Relaxed structures: ZnCu2Al2Te6

In ZnCu2Al2Te6, every Te atom was replaced by S or Se. Each began in the structure of ZnCu2Al2Te6, and the atoms and the lattice relaxed within its symmetry.

ZnCu2Al2S6 (P1), relaxed in PBEsol (VASP):
11
Lattice="3.1774 1.799 6.0196 -3.1676 1.788 6.018 -0.0045 -3.7181 6.0589" pbc="T T T"
S 0.056 -0.057 0.836
S 0.022 0.002 6.789
Al -0.023 -0.053 9.076
S -1.033 -1.95 9.773
S 2.132 -0.009 9.771
S -1.12 1.777 9.8
Cu -1.107 -1.92 12.051
Zn 2.159 -0.165 12.079
Cu -1.004 1.796 12.077
S -0.04 -0.096 12.833
Al -0.011 -0.124 15.129

ZnCu2Al2Se6 (P1), relaxed in PBEsol (VASP):
11
Lattice="3.3096 1.8716 6.3289 -3.3317 1.8656 6.3427 -0.0162 -3.9136 6.3899" pbc="T T T"
Se 0.062 -0.061 0.976
Se 0.005 -0.003 7.141
Al -0.045 -0.075 9.566
Se -1.066 -2.126 10.292
Se 2.251 0.021 10.292
Se -1.262 1.85 10.313
Cu -1.214 -2.042 12.677
Zn 2.241 -0.232 12.72
Cu -1.075 1.878 12.699
Se -0.083 -0.123 13.491
Al -0.046 -0.162 15.924
